Relaxed structures from a DFT study of interstitial H near the interface of pseudomorphic Al0.25Ga0.75N on GaN(0001)

They can include metastable forms and reference structures, such as a clean host or a free molecule. Learned potentials proposed many of the starting structures, and made any amorphous part.

A periodic cell (Al40Ga280HN320, net moment 1 μB), relaxed in HSE06:
641
Lattice="12.7344 11.0283 0 -12.7344 11.0283 0 0 0 25.7721" pbc="T T T"
N -0.003 1.841 0.712
N -4.778 4.594 0.712
N -1.591 4.593 0.712
N 1.589 4.594 0.712
N 4.775 4.595 0.711
N -6.369 7.351 0.668
N -3.184 7.353 0.712
N -0.001 7.35 0.667
N 3.182 7.355 0.712
N 6.364 7.357 0.668
N -11.142 10.108 0.712
N -7.964 10.104 0.713
N -4.775 10.106 0.711
N -1.593 10.104 0.713
N 1.593 10.108 0.713
N 4.771 10.11 0.712
N 7.96 10.109 0.712
N 11.141 10.11 0.712
N -9.556 12.866 0.668
N -6.383 12.859 0.729
N -3.169 12.857 0.688
N 0.003 12.868 0.713
N 3.184 12.867 0.667
N 6.366 12.869 0.712
N 9.549 12.867 0.667
N -4.777 15.64 0.728
N -1.589 15.624 0.711
N 1.589 15.622 0.712
N 4.776 15.622 0.712
N -3.183 18.387 0.713
N -0.001 18.381 0.668
N 3.182 18.381 0.712
Ga -3.185 3.671 1.336
Ga -0.001 3.676 1.349
Ga 3.182 3.67 1.336
Ga -4.781 6.436 1.335
Ga -1.588 6.435 1.336
Ga 1.586 6.435 1.335
Ga 4.779 6.437 1.336
Ga -9.554 9.187 1.349
Ga -6.369 9.183 1.336
Ga -3.184 9.189 1.349
Ga 0.001 9.181 1.336
Ga 3.183 9.191 1.349
Ga 6.365 9.188 1.336
Ga 9.551 9.194 1.349
Ga -11.142 11.95 1.336
Ga -7.979 11.942 1.343
Ga -4.773 11.942 1.346
Ga -1.581 11.941 1.345
Ga 1.599 11.95 1.336
Ga 4.77 11.951 1.336
Ga 7.963 11.951 1.336
Ga 11.136 11.951 1.336
Ga -3.178 14.704 1.346
Ga 0 14.704 1.349
Ga 3.183 14.699 1.336
Ga 6.366 14.704 1.349
Ga -4.781 17.481 1.343
Ga -1.588 17.466 1.336
Ga 1.585 17.464 1.336
Ga 4.779 17.463 1.335
Ga -0.001 20.214 1.336
Ga -6.373 14.707 1.356
N -3.185 3.674 3.293
N -0.001 3.676 3.302
N 3.183 3.674 3.294
N -4.778 6.434 3.294
N -1.591 6.434 3.293
N 1.589 6.434 3.293
N 4.777 6.435 3.294
N -9.553 9.189 3.302
N -6.369 9.188 3.294
N -3.184 9.19 3.302
N -0.001 9.187 3.294
N 3.183 9.19 3.302
N 6.366 9.189 3.294
N 9.55 9.192 3.302
N -11.143 11.948 3.294
N -7.966 11.946 3.299
N -4.775 11.947 3.3
N -1.591 11.946 3.3
N 1.594 11.948 3.294
N 4.773 11.949 3.294
N 7.96 11.949 3.294
N 11.139 11.949 3.294
N -6.369 14.705 3.306
N -3.183 14.703 3.3
N -0.001 14.704 3.302
N 3.183 14.702 3.294
N 6.366 14.705 3.302
N -4.778 17.467 3.299
N -1.591 17.463 3.294
N 1.588 17.462 3.294
N 4.776 17.462 3.293
N -0.001 20.217 3.294
Ga -0.002 1.837 3.931
Ga -4.776 4.596 3.93
Ga -1.594 4.596 3.93
Ga 1.592 4.596 3.93
Ga 4.772 4.596 3.933
Ga -6.368 7.352 3.934
Ga -3.184 7.351 3.93
Ga -0.001 7.351 3.934
Ga 3.182 7.351 3.93
Ga 6.365 7.354 3.936
Ga -11.145 10.11 3.931
Ga -7.96 10.108 3.933
Ga -4.777 10.107 3.934
Ga -1.591 10.107 3.934
Ga 1.59 10.11 3.931
Ga 4.775 10.111 3.931
Ga 7.957 10.111 3.931
Ga 11.143 10.111 3.931
Ga -9.554 12.867 3.936
Ga -6.37 12.864 3.932
Ga -3.183 12.865 3.936
Ga 0.002 12.866 3.934
Ga 3.183 12.867 3.934
Ga 6.366 12.866 3.93
Ga 9.55 12.867 3.934
Ga -4.776 15.626 3.932
Ga -1.592 15.625 3.934
Ga 1.592 15.624 3.931
Ga 4.774 15.624 3.93
Ga -3.183 18.382 3.933
Ga -0.001 18.381 3.934
Ga 3.182 18.379 3.931
N -0.001 1.838 5.888
N -4.776 4.595 5.887
N -1.593 4.595 5.887
N 1.591 4.595 5.888
N 4.774 4.596 5.889
N -6.368 7.352 5.889
N -3.185 7.352 5.887
N -0.001 7.352 5.889
N 3.183 7.352 5.888
N 6.366 7.353 5.891
N -11.144 10.11 5.888
N -7.96 10.109 5.889
N -4.777 10.109 5.889
N -1.592 10.109 5.89
N 1.59 10.11 5.888
N 4.775 10.11 5.888
N 7.958 10.11 5.888
N 11.142 10.11 5.888
N -9.553 12.867 5.891
N -6.369 12.866 5.889
N -3.184 12.866 5.891
N 0 12.866 5.89
N 3.183 12.866 5.889
N 6.366 12.866 5.887
N 9.55 12.866 5.889
N -4.776 15.624 5.889
N -1.592 15.624 5.889
N 1.591 15.624 5.888
N 4.774 15.624 5.887
N -3.184 18.381 5.889
N -0.001 18.381 5.889
N 3.182 18.38 5.888
Ga -3.185 3.677 6.523
Ga -0.001 3.676 6.523
Ga 3.182 3.677 6.525
Ga -4.776 6.433 6.523
Ga -1.593 6.433 6.524
Ga 1.591 6.433 6.524
Ga 4.774 6.433 6.525
Ga -9.552 9.19 6.524
Ga -6.368 9.19 6.525
Ga -3.185 9.19 6.525
Ga -0.001 9.19 6.524
Ga 3.183 9.19 6.523
Ga 6.366 9.192 6.524
Ga 9.55 9.191 6.524
Ga -11.145 11.947 6.524
Ga -7.96 11.947 6.524
Ga -4.777 11.947 6.524
Ga -1.592 11.947 6.525
Ga 1.591 11.947 6.524
Ga 4.775 11.947 6.524
Ga 7.958 11.947 6.524
Ga 11.142 11.947 6.524
Ga -6.368 14.704 6.524
Ga -3.185 14.705 6.524
Ga 0 14.705 6.525
Ga 3.183 14.705 6.524
Ga 6.366 14.704 6.523
Ga -4.776 17.462 6.524
Ga -1.593 17.462 6.525
Ga 1.591 17.461 6.524
Ga 4.774 17.461 6.524
Ga -0.001 20.219 6.524
N -3.185 3.676 8.479
N -0.001 3.676 8.482
N 3.182 3.677 8.48
N -4.776 6.433 8.479
N -1.593 6.433 8.479
N 1.591 6.433 8.479
N 4.774 6.433 8.48
N -9.552 9.19 8.482
N -6.368 9.19 8.48
N -3.185 9.19 8.482
N -0.001 9.19 8.48
N 3.183 9.19 8.482
N 6.366 9.191 8.48
N 9.55 9.191 8.482
N -11.144 11.947 8.48
N -7.96 11.947 8.48
N -4.777 11.947 8.48
N -1.592 11.947 8.48
N 1.591 11.947 8.48
N 4.775 11.947 8.479
N 7.958 11.947 8.479
N 11.142 11.947 8.479
N -6.368 14.704 8.482
N -3.185 14.705 8.48
N -0.001 14.704 8.482
N 3.183 14.705 8.479
N 6.366 14.704 8.481
N -4.776 17.462 8.48
N -1.593 17.462 8.48
N 1.591 17.461 8.479
N 4.774 17.461 8.479
N -0.001 20.219 8.479
Ga -0.001 1.837 9.116
Ga -4.775 4.596 9.116
Ga -1.594 4.596 9.116
Ga 1.592 4.596 9.116
Ga 4.773 4.596 9.117
Ga -6.368 7.352 9.114
Ga -3.185 7.351 9.116
Ga -0.001 7.352 9.114
Ga 3.182 7.351 9.116
Ga 6.366 7.353 9.114
Ga -11.145 10.11 9.116
Ga -7.959 10.11 9.116
Ga -4.778 10.11 9.117
Ga -1.592 10.11 9.117
Ga 1.59 10.11 9.117
Ga 4.775 10.11 9.116
Ga 7.957 10.11 9.117
Ga 11.143 10.11 9.116
Ga -9.552 12.866 9.114
Ga -6.368 12.865 9.116
Ga -3.185 12.866 9.114
Ga -0.001 12.865 9.117
Ga 3.183 12.866 9.114
Ga 6.366 12.865 9.116
Ga 9.55 12.866 9.114
Ga -4.775 15.624 9.116
Ga -1.594 15.624 9.117
Ga 1.592 15.624 9.117
Ga 4.773 15.624 9.116
Ga -3.185 18.38 9.117
Ga -0.001 18.381 9.114
Ga 3.183 18.379 9.116
N -0.001 1.835 11.073
N -4.774 4.596 11.073
N -1.595 4.597 11.073
N 1.593 4.597 11.073
N 4.772 4.597 11.073
N -3.185 7.349 11.073
N 3.182 7.35 11.073
N -6.368 7.352 11.068
N -0.001 7.352 11.068
N 6.366 7.352 11.068
N -11.146 10.111 11.073
N -7.958 10.111 11.073
N -4.779 10.111 11.073
N -1.591 10.111 11.073
N 1.588 10.111 11.073
N 4.777 10.111 11.073
N 7.955 10.111 11.073
N 11.144 10.111 11.073
N -9.552 12.866 11.068
N -6.368 12.864 11.073
N -3.185 12.866 11.068
N -0.001 12.864 11.073
N 3.183 12.866 11.068
N 6.366 12.864 11.073
N 9.55 12.866 11.068
N -4.774 15.625 11.073
N -1.595 15.625 11.073
N 1.593 15.625 11.073
N 4.772 15.625 11.073
N -3.185 18.378 11.073
N -0.001 18.381 11.068
N 3.183 18.378 11.073
Ga -3.185 3.674 11.711
Ga -0.001 3.676 11.7
Ga 3.182 3.674 11.711
Ga -4.779 6.434 11.711
Ga -1.591 6.434 11.711
Ga 1.589 6.434 11.711
Ga 4.776 6.434 11.711
Ga -9.552 9.19 11.7
Ga -6.368 9.188 11.711
Ga -3.185 9.19 11.7
Ga -0.001 9.188 11.711
Ga 3.182 9.19 11.7
Ga 6.366 9.188 11.711
Ga 9.55 9.191 11.7
Ga -11.142 11.949 11.711
Ga -7.962 11.949 11.711
Ga -4.775 11.949 11.711
Ga -1.595 11.948 11.711
Ga 1.593 11.948 11.711
Ga 4.772 11.949 11.711
Ga 7.96 11.949 11.711
Ga 11.139 11.949 11.711
Ga -6.368 14.704 11.7
Ga -3.185 14.702 11.711
Ga -0.001 14.704 11.7
Ga 3.183 14.702 11.711
Ga 6.366 14.704 11.7
Ga -4.779 17.463 11.711
Ga -1.591 17.463 11.711
Ga 1.589 17.463 11.711
Ga 4.776 17.463 11.711
Ga -0.001 20.216 11.711
N -0.001 3.676 13.648
N -9.552 9.19 13.648
N -3.185 9.19 13.648
N 3.182 9.191 13.648
N 9.55 9.191 13.648
N -6.368 14.705 13.647
N -0.001 14.704 13.648
N 6.366 14.704 13.648
N -3.185 3.641 13.672
N 3.182 3.642 13.671
N -4.807 6.45 13.671
N -1.563 6.45 13.672
N 1.56 6.451 13.672
N 4.804 6.451 13.671
N -6.368 9.155 13.671
N -0.001 9.155 13.672
N 6.366 9.156 13.672
N -11.114 11.965 13.671
N -7.99 11.965 13.671
N -4.747 11.965 13.671
N -1.623 11.965 13.671
N 1.621 11.965 13.672
N 4.744 11.965 13.672
N 7.988 11.965 13.672
N 11.111 11.965 13.672
N -3.185 14.67 13.671
N 3.183 14.67 13.672
N -4.807 17.479 13.671
N -1.563 17.479 13.671
N 1.561 17.479 13.671
N 4.804 17.479 13.672
N -0.001 20.184 13.672
Ga -0.001 1.84 14.288
Ga -4.778 4.594 14.288
Ga -1.591 4.594 14.288
Ga 1.589 4.594 14.288
Ga 4.776 4.594 14.288
Al -6.368 7.352 14.274
Ga -3.185 7.354 14.288
Al -0.001 7.352 14.274
Ga 3.182 7.354 14.288
Al 6.366 7.353 14.274
Ga -11.142 10.109 14.288
Ga -7.962 10.108 14.288
Ga -4.775 10.108 14.288
Ga -1.595 10.108 14.288
Ga 1.592 10.108 14.289
Ga 4.773 10.108 14.289
Ga 7.959 10.108 14.289
Ga 11.14 10.108 14.288
Al -9.552 12.866 14.274
Ga -6.368 12.868 14.287
Al -3.185 12.866 14.274
Ga -0.001 12.868 14.288
Al 3.182 12.866 14.274
Ga 6.366 12.868 14.289
Al 9.55 12.866 14.275
Ga -4.778 15.623 14.287
Ga -1.591 15.623 14.288
Ga 1.589 15.623 14.288
Ga 4.776 15.622 14.288
Ga -3.185 18.383 14.288
Al -0.001 18.381 14.274
Ga 3.182 18.382 14.288
N -0.001 1.873 16.245
N -4.807 4.577 16.245
N -1.563 4.578 16.245
N 1.56 4.578 16.244
N 4.804 4.578 16.244
N -6.369 7.352 16.169
N -3.185 7.387 16.244
N -0.001 7.352 16.17
N 3.182 7.388 16.244
N 6.366 7.353 16.169
N -11.114 10.092 16.245
N -7.991 10.092 16.244
N -4.746 10.091 16.244
N -1.623 10.092 16.244
N 1.62 10.092 16.245
N 4.744 10.092 16.245
N 7.988 10.092 16.245
N 11.111 10.092 16.245
N -9.552 12.866 16.169
N -6.369 12.901 16.244
N -3.185 12.866 16.168
N -0.001 12.901 16.244
N 3.182 12.866 16.17
N 6.366 12.901 16.245
N 9.549 12.866 16.17
N -4.807 15.606 16.244
N -1.562 15.606 16.244
N 1.561 15.606 16.244
N 4.804 15.606 16.245
N -3.185 18.416 16.244
N -0.001 18.381 16.169
N 3.182 18.415 16.245
Ga -3.185 3.668 16.848
Al -0.001 3.676 16.844
Ga 3.182 3.668 16.847
Ga -4.784 6.437 16.848
Ga -1.586 6.437 16.848
Ga 1.583 6.437 16.848
Ga 4.781 6.438 16.847
Al -9.552 9.19 16.844
Ga -6.369 9.181 16.847
Al -3.184 9.19 16.843
Ga -0.002 9.182 16.848
Al 3.182 9.191 16.844
Ga 6.366 9.182 16.848
Al 9.55 9.191 16.844
Ga -11.137 11.952 16.848
Ga -7.968 11.951 16.847
Ga -4.769 11.951 16.846
Ga -1.6 11.951 16.847
Ga 1.598 11.952 16.848
Ga 4.767 11.952 16.849
Ga 7.965 11.951 16.848
Ga 11.134 11.952 16.848
Al -6.369 14.705 16.842
Ga -3.185 14.696 16.846
Al -0.001 14.704 16.843
Ga 3.182 14.696 16.848
Al 6.366 14.704 16.844
Ga -4.784 17.466 16.847
Ga -1.586 17.466 16.847
Ga 1.583 17.466 16.848
Ga 4.781 17.465 16.848
Ga -0.001 20.21 16.848
N -0.002 3.676 18.736
N -9.552 9.19 18.736
N -3.184 9.189 18.735
N 3.182 9.191 18.737
N 9.55 9.19 18.737
N -6.369 14.705 18.734
N 0 14.704 18.735
N 6.366 14.704 18.737
N -3.185 3.638 18.805
N 3.181 3.639 18.804
N -4.809 6.452 18.805
N -1.561 6.452 18.805
N 1.558 6.452 18.805
N 4.806 6.454 18.804
N -6.37 9.152 18.803
N -0.002 9.153 18.806
N 6.366 9.153 18.805
N -11.111 11.966 18.805
N -7.994 11.966 18.803
N -4.744 11.965 18.803
N -1.625 11.966 18.803
N 1.622 11.966 18.806
N 4.741 11.966 18.806
N 7.99 11.966 18.806
N 11.109 11.966 18.806
N -3.184 14.668 18.803
N 3.182 14.667 18.805
N -4.809 17.481 18.803
N -1.56 17.482 18.803
N 1.558 17.48 18.805
N 4.806 17.48 18.805
N -0.001 20.182 18.805
Ga -0.001 1.846 19.409
Ga -4.783 4.591 19.409
Ga -1.586 4.591 19.409
Ga 1.583 4.592 19.409
Ga 4.779 4.593 19.405
Al -6.369 7.352 19.407
Ga -3.185 7.36 19.409
Al -0.002 7.352 19.409
Ga 3.182 7.361 19.409
Al 6.366 7.352 19.408
Ga -11.137 10.106 19.409
Ga -7.967 10.105 19.409
Ga -4.77 10.103 19.405
Ga -1.6 10.106 19.41
Ga 1.597 10.106 19.41
Ga 4.767 10.105 19.41
Ga 7.964 10.105 19.409
Ga 11.135 10.105 19.409
Al -9.552 12.867 19.408
Ga -6.369 12.874 19.405
Al -3.184 12.866 19.404
Ga -0.002 12.874 19.41
Al 3.182 12.866 19.409
Ga 6.366 12.874 19.41
Al 9.549 12.866 19.409
Ga -4.784 15.621 19.405
Ga -1.584 15.621 19.405
Ga 1.584 15.62 19.409
Ga 4.781 15.619 19.409
Ga -3.185 18.388 19.409
Al -0.001 18.381 19.408
Ga 3.182 18.388 19.409
N -6.369 7.351 21.297
N -0.002 7.353 21.298
N 6.366 7.352 21.298
N -9.552 12.867 21.298
N -3.185 12.867 21.292
N 3.181 12.866 21.299
N 9.549 12.866 21.298
N 0 18.382 21.297
N -0.001 1.875 21.368
N -4.809 4.576 21.367
N -1.561 4.576 21.367
N 1.557 4.577 21.367
N 4.802 4.579 21.361
N -3.185 7.388 21.367
N 3.181 7.391 21.367
N -11.111 10.091 21.368
N -7.992 10.091 21.367
N -4.745 10.085 21.36
N -1.627 10.092 21.368
N 1.622 10.091 21.368
N 4.741 10.091 21.368
N 7.99 10.09 21.368
N 11.109 10.091 21.368
N -6.369 12.904 21.361
N -0.003 12.904 21.368
N 6.366 12.903 21.368
N -4.809 15.606 21.362
N -1.556 15.608 21.36
N 1.56 15.605 21.367
N 4.807 15.604 21.367
N -3.185 18.418 21.367
N 3.183 18.418 21.367
Ga -3.185 3.667 21.971
Al -0.002 3.676 21.972
Ga 3.181 3.668 21.97
Ga -4.784 6.437 21.971
Ga -1.585 6.437 21.971
Ga 1.582 6.438 21.971
Ga 4.781 6.439 21.97
Al -9.551 9.191 21.972
Ga -6.369 9.18 21.969
Al -3.185 9.188 21.971
Ga -0.003 9.182 21.972
Al 3.181 9.191 21.973
Ga 6.365 9.182 21.971
Al 9.55 9.191 21.972
Ga -4.77 11.947 21.957
Ga -11.136 11.952 21.971
Ga -7.967 11.952 21.971
Ga -1.604 11.954 21.974
Ga 1.596 11.952 21.972
Ga 4.766 11.952 21.971
Ga 7.965 11.951 21.971
Ga 11.134 11.952 21.971
Al -6.372 14.707 21.961
Ga -3.181 14.699 21.957
Al 0 14.705 21.971
Ga 3.183 14.695 21.971
Al 6.366 14.704 21.972
Ga -4.784 17.465 21.971
Ga -1.584 17.467 21.969
Ga 1.583 17.466 21.971
Ga 4.781 17.465 21.971
Ga -0.001 20.211 21.971
N -6.385 14.714 23.849
N -3.185 3.636 23.928
N 3.179 3.637 23.928
N -0.002 3.676 23.866
N -4.811 6.452 23.928
N -1.558 6.451 23.928
N 1.555 6.454 23.928
N 4.806 6.457 23.928
N -6.371 9.145 23.927
N -9.551 9.191 23.866
N -3.183 9.185 23.865
N -0.003 9.152 23.929
N 3.181 9.192 23.866
N 6.365 9.151 23.928
N 9.55 9.191 23.866
N -4.744 11.942 23.906
N -11.109 11.968 23.928
N -7.994 11.967 23.929
N -1.635 11.972 23.931
N 1.622 11.968 23.929
N 4.739 11.967 23.928
N 7.992 11.967 23.928
N 11.107 11.967 23.928
N -3.163 14.679 23.906
N 0.004 14.706 23.865
N 3.184 14.664 23.928
N 6.366 14.704 23.866
N -4.811 17.481 23.929
N -1.556 17.487 23.927
N 1.557 17.482 23.928
N 4.807 17.479 23.928
N 0 20.181 23.928
Ga -0.001 1.843 24.53
Ga -4.781 4.592 24.53
Ga -1.589 4.592 24.53
Ga 1.584 4.593 24.53
Ga 4.773 4.596 24.527
Al -6.37 7.349 24.54
Ga -3.184 7.355 24.53
Al -0.002 7.353 24.539
Ga 3.181 7.359 24.53
Al 6.366 7.352 24.54
Ga -11.138 10.108 24.531
Ga -7.964 10.107 24.53
Ga -4.773 10.097 24.526
Ga -1.601 10.11 24.53
Ga 1.593 10.108 24.531
Ga 4.769 10.107 24.53
Ga 7.962 10.107 24.53
Ga 11.137 10.107 24.53
Al -9.551 12.867 24.539
Ga -6.362 12.874 24.524
Al -3.202 12.876 24.539
Ga -0.006 12.873 24.53
Al 3.181 12.866 24.539
Ga 6.366 12.871 24.53
Al 9.549 12.866 24.54
Ga -4.78 15.615 24.524
Ga -1.58 15.627 24.527
Ga 1.589 15.621 24.53
Ga 4.779 15.62 24.53
Ga -3.185 18.385 24.53
Al 0.001 18.384 24.539
Ga 3.183 18.386 24.53
H -4.746 13.768 25.424
